Relaxed structures: amorphous SiO2/HfO2 with an oxide layer of 75% Ta and 25% Po

Each slab has the added oxide between SiO2 below and HfO2 above. Learned potentials melted, quenched and relaxed it. DFT then relaxed only its middle, for up to 12 steps.

A slab (Hf24O115Po2Si24Ta6), relaxed in r2SCAN:
171
Lattice="10.5 0 0 0 10.5 0 0 0 30" pbc="T T F"
O 6.755 5.609 5.448
O 3.919 6.022 5.439
O 9.316 6.219 5.456
O 10.026 8.776 5.455
O 8.464 3.611 5.623
O 1.366 6.71 5.621
O 8.96 0.891 5.837
Si 8.218 5.173 6.022
Si 10.4 7.28 6.023
O 2.693 2.35 6.135
Si 5.292 5.45 6.122
O 5.055 3.831 6.189
O 0.951 0.298 6.303
Si 9.948 10.167 6.305
Si 8.991 2.382 6.542
Si 2.692 6.386 6.473
O 4.995 1.237 6.83
Si 4.161 2.634 6.807
O 0.071 2.704 6.814
Si 1.38 1.749 6.901
O 3.12 7.67 7.367
O 5.299 9.043 7.441
O 5.401 6.365 7.489
O 2.547 5.173 7.566
O 8.339 5.241 7.641
O 10.437 7.407 7.653
O 9.418 9.768 7.803
O 8.08 2.36 7.896
Si 5.199 0.071 7.956
Si 4.609 7.704 8.024
O 3.86 3.095 8.329
O 1.715 1.569 8.464
O 6.625 0.3 8.664
Si 9.597 8.398 8.653
O 3.906 0.121 8.934
Si 3.162 4.442 8.894
O 8.208 7.57 8.922
Si 8.342 5.941 9.082
Si 7.83 1.336 9.167
Si 2.489 0.662 9.532
O 4.375 5.167 9.673
O 4.46 7.709 9.661
O 9.211 0.73 9.848
O 1.352 10.056 9.786
O 7.103 5.295 9.864
O 1.977 4.304 9.993
O 9.632 5.852 10.107
O 9.936 8.727 10.166
O 7.241 2.236 10.369
Si 10.387 10.245 10.505
Si 4.352 6.433 10.676
O 2.508 1.422 10.946
O 4.866 1.977 11.363
Si 6.845 5.319 11.452
Si 2.061 4.799 11.551
O 3.028 6.155 11.584
O 5.697 6.51 11.632
Si 6.353 2.475 11.676
Si 9.711 6.097 11.752
O 6.089 4.039 11.96
Si 3.426 2.058 12.094
O 0.598 5.256 12.123
O 0.041 10.468 12.071
O 8.243 5.469 12.233
O 2.782 3.563 12.382
O 9.551 7.543 12.473
Po 7.097 8.526 12.796
O 6.992 1.921 13.038
O 5.446 9.696 13.099
O 3.623 1.133 13.412
O 8.301 9.859 13.63
Po 10.294 9.369 13.832
Si 4.652 0.109 14.201
O 1.419 7.396 14.181
O 6.866 7.388 14.415
O 8.63 3.329 14.562
O 10.37 0.82 14.677
Ta 6.901 2.47 14.903
O 5.785 3.942 14.888
O 5.697 0.998 15.107
O 0.297 4.681 15.241
O 3.837 9.687 15.246
Ta 1.576 6.038 15.314
O 3.335 5.258 15.415
O 9.234 8.269 15.661
O 2.31 1.46 15.896
Si 0.722 1.157 15.99
Ta 9.258 3.966 16.205
Ta 7.681 7.538 16.186
O 8.498 5.655 16.349
Ta 4.816 4.726 16.402
O 6.677 9.125 16.634
O 7.66 2.744 16.735
O 5.947 6.154 16.711
O 0.081 2.446 16.82
O 0.838 10.196 16.806
Hf 3.021 10.37 16.904
O 1.311 6.695 16.987
O 5.045 2.942 17.187
O 4.525 0.378 18.238
O 2.528 8.825 18.235
O 4.336 5.038 18.314
O 7.588 7.507 18.308
O 9.765 4.386 18.4
O 7.102 0.908 18.538
Hf 6.137 9.547 18.474
O 2.031 1.021 18.596
Ta 6.226 2.581 18.635
O 1.82 4.332 18.573
O 6.957 4.36 18.704
O 4.942 7.928 18.709
O 10.27 7.927 18.743
O 9.967 0.895 18.822
Hf 0.672 6.035 18.757
Hf 6.026 6.218 18.947
Hf 0.744 9.731 18.906
Hf 0.758 2.629 18.95
Hf 3.289 4.538 20.015
O 2.234 6.391 19.997
Hf 3.418 8.139 20.04
O 7.487 9.482 20.043
Hf 8.531 0.775 20.139
Hf 3.425 0.898 20.082
O 4.874 2.634 20.07
Hf 8.558 4.395 20.131
Hf 8.727 7.832 20.081
O 7.546 2.596 20.275
O 2.338 2.703 20.392
O 7.477 6.166 20.425
O 10.007 6.047 20.507
O 2.15 9.749 20.478
O 10.064 2.833 20.566
O 4.738 6.104 20.578
O 9.936 9.627 20.605
O 4.761 9.754 20.553
O 3.627 0.926 22.204
O 8.877 0.931 22.202
O 3.631 4.426 22.204
O 8.88 4.432 22.203
O 3.632 7.931 22.207
O 8.884 7.924 22.205
O 0.902 0.925 22.398
O 6.151 0.927 22.401
O 0.905 4.426 22.4
O 6.155 4.427 22.398
O 0.91 7.925 22.398
O 6.158 7.924 22.4
Hf 5.037 2.677 22.688
Hf 10.288 2.676 22.685
Hf 5.041 6.176 22.689
Hf 10.29 6.177 22.689
Hf 5.038 9.675 22.689
Hf 10.29 9.674 22.685
Hf 2.373 0.924 23.787
Hf 7.622 0.926 23.786
Hf 2.373 4.424 23.788
Hf 7.625 4.426 23.788
Hf 2.376 7.925 23.79
Hf 7.627 7.925 23.788
O 1.224 2.674 24.214
O 3.664 2.675 24.157
O 6.474 2.678 24.215
O 8.915 2.679 24.154
O 1.226 6.176 24.218
O 3.668 6.173 24.158
O 6.478 6.176 24.217
O 8.918 6.176 24.16
O 1.226 9.674 24.214
O 3.668 9.677 24.162
O 6.476 9.675 24.215
O 8.917 9.678 24.153

A slab (Hf24O115Po2Si24Ta6), relaxed in r2SCAN:
171
Lattice="10.5 0 0 0 10.5 0 0 0 30" pbc="T T F"
O 9.346 1.275 5.446
O 10.116 6.56 5.431
O 10.09 9.16 5.361
O 9.196 4.045 5.577
O 2.081 8.043 5.671
Si 0.441 7.893 5.943
O 7.469 5.895 6.111
Si 9.2 10.285 6.137
Si 9.087 5.543 6.222
O 7.614 9.796 6.234
O 4.703 9.292 6.261
O 5.853 1.203 6.428
Si 9.341 2.633 6.366
O 4.55 5.86 6.418
Si 3.198 8.731 6.743
Si 6.062 10.117 6.773
O 5.995 3.833 6.888
Si 6.083 5.442 6.885
O 8.076 2.392 7.346
O 0.166 2.857 7.268
O 2.293 9.936 7.337
Si 6.465 2.39 7.371
O 10.027 10.475 7.542
Si 3.392 6.002 7.619
O 0.282 7.858 7.584
O 1.754 5.787 7.686
O 9.614 5.577 7.799
O 3.493 7.612 7.896
Si 1.002 10.329 8.237
O 6.267 6.156 8.328
Si 0.398 6.431 8.395
O 6.15 9.936 8.389
O 3.85 4.76 8.589
O 1.461 1.271 8.818
Si 0.568 2.601 8.81
O 6.029 2.026 8.888
O 1.442 3.807 9.405
Si 6.313 0.582 9.536
O 0.921 9.309 9.501
O 9.716 2.347 9.662
Si 2.887 4.363 9.884
Si 6.504 6.231 9.999
O 0.208 6.47 9.966
O 8.103 6.328 10.137
O 7.8 0.492 10.207
O 5.095 0.571 10.545
O 2.757 5.804 10.602
Si 9.141 1.273 10.72
O 5.979 4.886 10.787
Si 9.453 6.13 10.966
O 5.923 7.488 10.959
Si 1.126 9.84 11.006
O 2.665 10.327 11.022
O 3.345 3.327 11.058
O 10.34 0.308 11.204
Si 4.075 0.173 11.7
O 9.648 4.702 11.656
O 8.715 2.09 12.047
Si 3.038 6.294 12.112
O 9.582 7.211 12.152
O 3.63 7.778 12.159
O 1.088 8.822 12.23
O 1.168 2.555 12.434
Si 5.732 4.725 12.416
Si 5.219 8.07 12.359
Si 2.775 2.695 12.466
O 5.082 9.686 12.52
O 3.659 1.357 12.703
O 4.275 5.443 12.718
O 1.589 6.311 12.852
Si 0.473 7.525 12.91
O 5.56 3.231 13.046
Hf 10.012 3.435 13.068
O 6.906 5.423 13.256
Po 7.095 1.545 13.627
O 5.829 7.662 13.816
O 3.027 3.501 13.873
O 8.546 2.735 14.365
O 0.084 7.76 14.435
O 7.98 0.056 14.778
O 0.042 4.285 14.84
Ta 4.467 3.136 15.091
Ta 6.511 6.344 15.069
O 6.15 2.241 15.321
O 3.814 1.258 15.442
O 5.407 4.86 15.437
O 8.372 6.02 15.412
Ta 10.263 6.577 15.884
O 1.579 6.03 16.156
O 5.886 10.065 16.325
Hf 1.391 4.107 16.508
O 3.333 3.514 16.598
Po 8.775 3.614 16.567
O 9.724 10.393 16.729
Ta 7.741 10.478 16.663
O 6.297 7.207 16.76
Ta 4.155 0.102 16.873
O 10.469 2.469 16.919
O 3.022 9.126 16.901
O 10.006 7.833 17.117
O 10.059 5.057 17.293
O 7.615 1.667 17.426
O 2.242 1.169 17.802
Ta 0.371 0.588 18.004
O 4.859 1.466 18.158
O 7.723 9.444 18.352
O 1.576 3.906 18.541
O 7.922 3.997 18.538
O 4.804 9.382 18.617
O 4.892 3.928 18.744
O 0.984 9.408 18.684
Hf 6.383 7.755 18.805
Hf 2.916 8.261 18.803
Hf 3.209 2.72 18.857
O 8.278 6.894 18.871
Hf 6.455 2.658 18.972
O 4.378 6.817 19.061
O 1.53 6.801 19.218
Hf 10.146 7.761 19.167
O 9.671 0.967 19.363
O 6.584 1.142 20.238
Hf 1.044 4.977 20.233
Hf 8.275 5.261 20.203
Hf 4.718 0.017 20.315
Hf 4.838 5.241 20.271
Hf 8.187 10.32 20.259
O 3.432 1.5 20.357
O 6.49 6.355 20.353
O 10.001 6.297 20.547
O 3.001 4.196 20.619
O 9.638 8.994 20.643
O 3.212 9.069 20.609
O 6.511 9.065 20.639
O 6.508 3.847 20.689
O 9.94 3.849 20.653
O 1.229 5.031 22.341
O 4.745 5.027 22.343
O 8.234 5.033 22.344
O 1.235 10.283 22.344
O 4.746 10.278 22.349
O 8.246 10.282 22.346
O 1.235 2.507 22.535
O 4.738 2.501 22.533
O 8.235 2.506 22.537
O 1.24 7.757 22.531
O 4.743 7.754 22.536
O 8.241 7.756 22.541
Hf 2.986 3.621 22.822
Hf 6.487 3.624 22.827
Hf 9.984 3.625 22.825
Hf 2.991 8.873 22.828
Hf 6.494 8.873 22.83
Hf 9.991 8.877 22.828
Hf 1.236 1.04 23.926
Hf 4.739 1.04 23.927
Hf 8.238 1.04 23.927
Hf 1.237 6.291 23.921
Hf 4.74 6.287 23.925
Hf 8.24 6.287 23.929
O 2.987 4.998 24.287
O 6.489 4.998 24.3
O 9.985 4.999 24.297
O 2.988 10.248 24.295
O 6.495 10.249 24.299
O 9.991 10.249 24.302
O 2.987 2.189 24.352
O 6.484 2.191 24.356
O 9.986 2.192 24.354
O 2.988 7.438 24.353
O 6.488 7.439 24.358
O 9.994 7.44 24.354

A slab (Hf24O115Po2Si24Ta6), relaxed in r2SCAN:
171
Lattice="10.5 0 0 0 10.5 0 0 0 30" pbc="T T F"
O 8.869 8.301 5.388
O 10.175 5.834 5.509
O 0.759 0.532 5.645
O 6.502 7.397 5.635
O 6.655 10.052 5.638
O 0.396 3.266 5.691
O 6.299 2.237 5.774
O 8.28 4 5.789
O 0.887 8.255 5.95
Si 7.415 8.677 6.032
Si 10.03 7.358 6.076
Si 9.808 4.388 6.183
O 5.803 4.938 6.187
Si 6.811 3.659 6.381
Si 0.844 1.93 6.496
Si 6.358 0.833 6.619
Si 0.954 9.727 6.631
Si 6.037 6.415 6.83
O 2.39 1.992 7.059
O 4.859 0.7 7.335
O 2.43 9.941 7.299
O 7.738 0.859 7.518
O 4.779 7.23 7.472
O 9.678 7.114 7.639
O 10.222 1.77 7.695
O 7.6 8.695 7.674
O 10.159 9.803 7.653
Si 3.263 0.778 7.769
O 9.866 4.404 7.798
O 6.827 3.411 7.977
O 7.197 6.24 7.989
Si 9.21 0.554 8.165
Si 8.287 7.394 8.407
O 2.878 5.903 8.539
O 4.265 3.652 8.796
Si 3.914 7.117 8.815
O 1.55 3.854 9.215
Si 0.117 4.599 9.187
Si 5.856 3.056 9.258
O 2.851 8.285 9.309
O 3.092 1.003 9.36
Si 3.037 4.515 9.4
O 5.774 1.447 9.571
O 8.817 0.507 9.711
O 8.474 7.889 9.904
O 4.965 6.99 10.041
O 0.622 1.115 10.312
O 10.056 5.482 10.285
O 6.718 3.569 10.567
Si 2.184 0.952 10.709
Po 6.659 10.41 10.681
O 0.518 8.211 10.815
Si 2.128 8.484 10.778
O 3.328 4.842 10.949
Si 9.764 0.836 11.219
Si 9.425 8.222 11.181
O 2.391 9.978 11.313
O 8.881 2.198 11.438
Si 4.676 7.497 11.591
O 8.976 9.78 11.642
O 2.705 2.017 11.821
O 3.046 7.607 11.783
O 5.473 8.901 11.783
Si 7.402 2.777 11.86
O 6.628 1.27 12.153
O 8.805 7.318 12.335
Si 4.15 4.804 12.354
O 5.103 3.466 12.489
O 4.977 6.189 12.541
O 0.088 0.717 12.675
O 7.684 3.595 13.21
O 3.078 4.305 13.541
Po 3.708 2.365 13.596
O 9.898 5.647 13.948
Si 9.374 7.15 13.857
O 0.007 8.359 13.909
Ta 10.364 10.215 14.252
O 10.488 2.62 14.57
Hf 9.001 4.015 14.622
O 8.285 7.537 14.974
O 1.318 10.474 15.31
O 8.998 0.166 15.368
O 2.509 2.43 15.499
O 6.471 0.265 15.717
Si 0.981 2.938 15.785
O 5.252 7.61 15.869
O 8.147 5.221 16.04
O 0.606 4.487 16.11
O 2.886 6.186 16.096
O 3.781 10.072 16.058
O 8.374 2.755 16.24
O 5.436 4.389 16.277
Ta 5.503 9.43 16.499
O 10.293 7.127 16.66
Ta 4.746 6.025 16.782
Ta 8.222 7.083 16.893
Hf 2.356 0.582 16.96
Hf 8.004 0.906 16.974
Ta 1.298 6.066 17.05
O 7.351 8.714 17.068
O 0.717 2.159 17.222
O 6.292 2.062 17.541
Hf 7.18 3.989 17.453
O 6.66 6.129 17.771
O 3.453 1.564 18.278
O 5.306 9.904 18.296
O 9.186 10.189 18.446
O 1.444 4.748 18.505
O 4.117 6.076 18.504
O 1.626 10.108 18.547
O 8.953 4.71 18.61
O 1.666 7.274 18.566
O 8.656 2.161 18.829
O 8.941 7.418 18.794
Hf 10.406 3.251 18.851
O 5.74 3.955 19.115
Hf 0.118 8.701 19.12
Ta 5.117 2.189 19.168
O 6.404 1.17 20
O 5.681 7.668 20.036
O 0.498 1.899 20.136
Hf 8.854 0.628 20.217
Hf 5.41 5.771 20.187
Hf 1.819 5.913 20.212
Hf 5.583 9.575 20.229
Hf 2.307 0.887 20.259
Hf 9.038 5.969 20.25
O 3.764 2.186 20.589
O 0.239 7.222 20.585
O 0.163 4.648 20.658
O 0.04 9.906 20.717
O 3.629 9.875 20.75
O 3.595 5.096 20.808
O 7.277 5.156 20.785
O 7.525 9.679 20.809
O 1.96 0.694 22.406
O 5.463 0.69 22.406
O 8.968 0.693 22.41
O 1.964 5.945 22.418
O 5.465 5.94 22.415
O 8.971 5.942 22.414
O 1.967 3.418 22.614
O 5.463 3.413 22.604
O 8.968 3.416 22.609
O 1.967 8.665 22.606
O 5.468 8.663 22.6
O 8.972 8.665 22.604
Hf 0.217 4.534 22.903
Hf 3.716 4.531 22.902
Hf 7.216 4.531 22.895
Hf 0.219 9.784 22.892
Hf 3.718 9.78 22.886
Hf 7.219 9.78 22.889
Hf 1.965 1.942 23.996
Hf 5.464 1.942 23.991
Hf 8.966 1.945 23.996
Hf 1.968 7.198 24.001
Hf 5.469 7.196 23.996
Hf 8.97 7.196 23.997
O 3.713 0.649 24.357
O 7.215 0.649 24.362
O 0.216 0.652 24.367
O 0.215 3.093 24.428
O 3.717 3.091 24.429
O 7.212 3.091 24.419
O 0.217 5.904 24.376
O 3.718 5.903 24.372
O 7.221 5.901 24.367
O 0.219 8.348 24.424
O 3.721 8.345 24.419
O 7.219 8.343 24.418

A slab (Hf24O115Po2Si24Ta6), relaxed in r2SCAN:
171
Lattice="10.5 0 0 0 10.5 0 0 0 30" pbc="T T F"
O 4.819 0.511 5.41
O 2.461 5.691 5.574
O 5.513 8.206 5.562
O 2.208 0.648 5.738
O 7.657 6.452 5.715
O 1.726 8.403 5.677
O 7.354 10.024 5.678
O 10.147 10.12 5.65
O 3.628 3.132 5.764
O 5.112 5.533 5.751
O 10.402 6.494 5.944
Si 5.764 9.775 6.005
Si 3.611 1.467 6.087
Si 3.704 4.766 6.177
Si 6.106 6.777 6.154
Si 1.471 6.856 6.212
Si 1.202 9.896 6.157
Si 8.765 9.824 6.495
Si 8.962 6.721 6.686
O 8.879 8.307 7.091
O 5.441 9.821 7.612
O 8.666 0.412 7.684
O 3.866 1.414 7.687
O 8.414 3.063 7.832
O 3.632 4.993 7.797
O 1.766 6.825 7.821
O 6.324 6.992 7.759
O 1.096 9.805 7.761
O 8.94 5.704 7.966
Si 5.03 0.634 8.504
Si 7.987 1.631 8.481
O 6.371 1.542 8.554
Si 3.048 6.274 8.642
Si 8.961 4.293 8.762
O 4.09 7.516 8.84
O 0.04 3.918 9.123
Si 5.663 7.419 9.169
O 0.807 1.133 9.383
Si 0.848 10.01 9.393
O 4.445 0.325 9.93
O 8.91 1.841 9.875
Si 10.489 2.41 9.918
O 2.742 5.517 10.013
O 10.018 9.238 10.021
O 8.114 4.568 10.134
O 6.027 6.181 10.131
O 6.037 8.744 10.053
O 2.009 9.54 10.471
O 8.447 7.13 10.644
Si 7.449 5.867 10.849
Si 5.328 9.921 10.93
Si 9.295 8.385 11.243
O 0.743 2.714 11.322
O 6.444 0.413 11.523
Si 2.769 5.792 11.581
O 2.745 7.369 11.761
Si 2.677 8.964 11.849
O 4.233 9.46 12.02
O 1.325 5.242 12.101
O 8.28 9.25 12.156
O 10.361 7.756 12.275
O 4.078 5.242 12.36
O 6.996 5.61 12.395
Si 0.7 3.807 12.506
Si 7.565 0.095 12.678
O 8.735 1.219 12.732
O 9.631 3.811 12.919
O 1.976 9.164 13.291
Ta 5.532 5.504 13.621
Si 8.985 2.509 13.678
O 1.559 3.47 13.818
O 6.679 10.466 14.029
Po 0.689 7.439 14.11
O 1.938 0.968 14.194
O 7.543 2.95 14.171
O 5.253 3.865 14.399
O 4.766 7.075 14.362
Po 4.984 1.129 14.584
O 9.949 2.143 14.925
O 0.238 9.104 15.132
O 6.935 5.569 15.226
O 9.61 6.593 15.294
Ta 1.991 10.016 15.314
Ta 1.296 2.461 15.403
O 3.969 10.175 15.506
O 2.521 8.052 15.614
Si 3.848 7.107 15.746
O 3.255 2.519 15.804
Ta 6.801 3.578 15.833
O 3.214 5.62 15.793
O 6.125 1.705 16.114
O 1.095 3.936 16.63
Ta 8.339 6.207 16.566
O 1.236 0.72 16.681
O 8.242 4.193 16.87
Hf 3.319 4.104 17.031
O 5.414 4.05 17.015
O 4.737 7.511 16.999
O 7.48 7.732 17.061
O 9.558 6.179 18.221
O 2.223 2.965 18.539
Hf 5.93 7.966 18.48
O 10.083 2.353 18.629
O 4.084 5.237 18.554
O 1.872 9.295 18.647
O 9.863 9.394 18.579
O 4.667 9.768 18.603
Hf 0.558 4.182 18.742
O 6.802 5.909 18.743
O 1.627 5.988 18.689
O 7.08 9.767 18.698
Hf 0.545 0.533 18.8
O 4.651 2.299 18.755
O 7.097 2.348 18.82
Hf 0.537 7.708 19.011
Hf 5.774 4.128 19.115
Ta 5.794 0.753 19.229
O 4.337 7.6 19.949
O 9.567 4.327 20.14
Hf 8.312 5.998 20.136
Hf 3.276 9.375 20.102
Hf 3.22 2.495 20.234
Hf 8.6 2.466 20.154
Hf 3.13 5.902 20.167
Hf 8.47 9.435 20.161
O 9.606 0.655 20.364
O 1.856 0.764 20.405
O 9.625 7.633 20.421
O 7.094 7.789 20.515
O 4.444 0.668 20.617
O 1.759 4.187 20.613
O 1.846 7.702 20.637
O 7.075 0.697 20.706
O 4.411 4.144 20.658
O 7.151 4.208 20.669
O 2.976 2.451 22.283
O 8.229 2.451 22.301
O 2.972 5.949 22.282
O 8.224 5.955 22.3
O 2.978 9.464 22.284
O 8.233 9.461 22.301
O 0.447 2.451 22.487
O 5.703 2.453 22.493
O 0.444 5.95 22.484
O 5.698 5.955 22.487
O 0.45 9.453 22.489
O 5.704 9.456 22.492
Hf 1.564 0.703 22.769
Hf 6.818 0.704 22.786
Hf 1.56 4.201 22.767
Hf 6.814 4.204 22.783
Hf 1.559 7.702 22.765
Hf 6.813 7.704 22.784
Hf 9.481 2.449 23.884
Hf 4.223 2.453 23.874
Hf 9.478 5.949 23.883
Hf 4.222 5.952 23.871
Hf 4.226 9.456 23.872
Hf 9.483 9.451 23.884
O 2.933 0.708 24.244
O 2.929 4.204 24.24
O 2.93 7.705 24.234
O 0.13 0.7 24.304
O 5.373 0.703 24.306
O 8.187 0.703 24.262
O 0.126 4.2 24.301
O 5.369 4.206 24.301
O 8.183 4.202 24.257
O 0.126 7.697 24.299
O 5.368 7.703 24.302
O 8.184 7.704 24.257

A slab (Hf24O115Po2Si24Ta6), relaxed in r2SCAN:
171
Lattice="10.5 0 0 0 10.5 0 0 0 30" pbc="T T F"
O 3.032 5.545 5.428
O 3.666 2.724 5.504
O 1.016 7.548 5.462
O 8.821 7.913 5.729
O 10.329 9.98 5.653
O 4.324 0.111 5.889
O 6.169 8.656 5.853
O 1.853 0.997 6.035
O 9.912 2.078 6.149
O 6.963 6.157 6.093
Si 2.386 6.914 6.109
O 3.54 8.05 6.09
Si 10.304 8.427 6.131
Si 3.625 4.202 6.194
Si 3.38 1.358 6.356
Si 7.364 7.682 6.396
Si 4.714 9.126 6.434
Si 0.332 0.782 6.471
O 7.902 3.769 6.581
O 5.187 4.408 6.561
O 10.488 4.592 6.873
Si 6.7 4.818 6.938
Si 9.413 3.357 7.016
O 2.556 3.998 7.417
O 1.871 6.428 7.593
Si 1.29 4.928 7.829
O 10.494 8.426 7.761
O 3.558 1.579 7.963
O 7.48 7.823 7.996
O 4.841 9.188 8.035
O 0.295 0.471 8.075
O 6.757 5.049 8.55
O 9.469 2.91 8.577
Si 10.331 9.633 8.85
O 4.723 3.605 9.177
Si 4.222 2.091 9.319
O 0.903 4.368 9.319
O 8.819 9.587 9.423
Si 7.662 8.43 9.474
Si 4.989 9.812 9.516
O 5.303 0.906 9.611
Si 6.029 4.328 9.811
Si 10.08 3.594 9.944
O 0.911 9.334 10.027
O 6.302 9.07 10.095
O 3.605 9.537 10.322
O 7.058 3.228 10.407
O 3.21 2.227 10.544
O 8.052 7.234 10.501
O 9.574 2.31 10.891
O 5.463 5.341 10.925
O 9.682 4.776 11.014
Si 2.15 9.563 11.036
Si 8.037 2.504 11.488
O 1.83 0.542 11.728
O 7.372 1.125 11.986
Si 2.703 1.914 12.013
Si 7.808 7.281 12.107
O 2.107 8.59 12.308
O 1.735 3.106 12.507
Si 5.219 5.867 12.455
O 8.215 8.796 12.53
Si 9.281 4.725 12.609
O 6.277 7.11 12.565
O 8.185 3.534 12.738
O 3.755 6.417 12.821
O 8.711 6.208 12.89
O 3.744 1.627 13.18
O 5.649 4.667 13.436
Ta 7.689 10.356 13.39
O 9.335 0.551 13.733
O 10.429 4.419 13.701
Po 0.873 10.329 13.942
Si 1.195 3.449 14.017
Hf 2.972 7.811 14.024
O 5.851 10.397 14.064
O 2.989 9.966 14.523
O 0.899 1.99 14.724
O 1.011 8.236 14.704
O 4.763 7.921 14.924
Ta 4.247 1.073 15.008
O 5.355 2.598 15.016
Si 5.826 4.163 14.966
O 2.215 4.27 14.959
O 7.835 9.441 15.257
O 7.337 4.276 15.492
Ta 5.973 9.034 15.754
O 4.808 5.071 15.886
O 2.358 6.832 16.037
O 0.495 10.271 15.996
O 8.583 1.391 16.241
O 3.006 1.741 16.251
O 5.059 10.473 16.46
Ta 1.069 8.297 16.725
Po 3.009 4.993 16.762
Hf 8.251 3.214 16.925
Hf 1.093 1.587 16.971
O 9.778 8.195 16.973
Hf 8.978 10.135 16.98
O 10.386 3.185 17.076
O 6.62 8.163 17.264
O 6.348 2.77 17.546
O 2.449 9.438 17.504
O 0.051 0.239 18.285
O 3.977 6.897 18.382
O 8.526 4.731 18.495
O 7.898 10.224 18.637
O 4.492 4.487 18.722
O 1.187 4.945 18.695
O 1.313 7.595 18.693
O 1.469 2.158 18.908
O 8.556 2.32 18.868
Ta 3.137 8.438 19.022
O 4.873 9.319 19.055
Ta 5.665 3.067 19.185
Hf 10.293 3.477 19.175
Hf 6.953 8.485 19.222
O 4.216 1.873 19.256
O 8.626 7.471 19.598
Hf 0.913 0.615 20.188
Hf 8.057 5.728 20.154
Hf 4.491 5.858 20.208
O 6.227 6.886 20.191
Hf 4.828 0.367 20.335
Hf 8.335 0.907 20.282
Hf 1.303 6.068 20.258
O 6.42 1.74 20.456
O 2.801 10.059 20.511
O 6.29 4.429 20.618
O 10.108 2.056 20.721
O 9.973 4.927 20.719
O 2.976 7.343 20.656
O 2.808 4.777 20.81
O 6.588 9.787 20.812
O 9.855 9.975 20.769
O 1.144 0.577 22.402
O 4.652 0.579 22.397
O 8.155 0.573 22.406
O 1.141 5.824 22.403
O 4.65 5.824 22.399
O 8.146 5.823 22.402
O 1.145 3.3 22.591
O 4.648 3.303 22.592
O 8.145 3.295 22.592
O 8.155 8.549 22.594
O 1.149 8.552 22.594
O 4.653 8.554 22.582
Hf 2.896 4.42 22.884
Hf 6.399 4.42 22.886
Hf 9.894 4.419 22.884
Hf 2.902 9.671 22.88
Hf 6.405 9.672 22.881
Hf 9.902 9.672 22.892
Hf 1.147 1.835 23.983
Hf 4.649 1.837 23.981
Hf 8.147 1.835 23.987
Hf 1.146 7.086 23.983
Hf 4.649 7.089 23.976
Hf 8.148 7.084 23.984
O 2.903 0.547 24.348
O 6.399 0.548 24.35
O 2.897 5.799 24.349
O 9.902 0.546 24.363
O 2.896 2.988 24.411
O 6.397 2.989 24.416
O 9.896 2.987 24.412
O 6.399 5.798 24.355
O 9.896 5.795 24.355
O 2.902 8.238 24.405
O 6.397 8.239 24.406
O 9.899 8.237 24.419
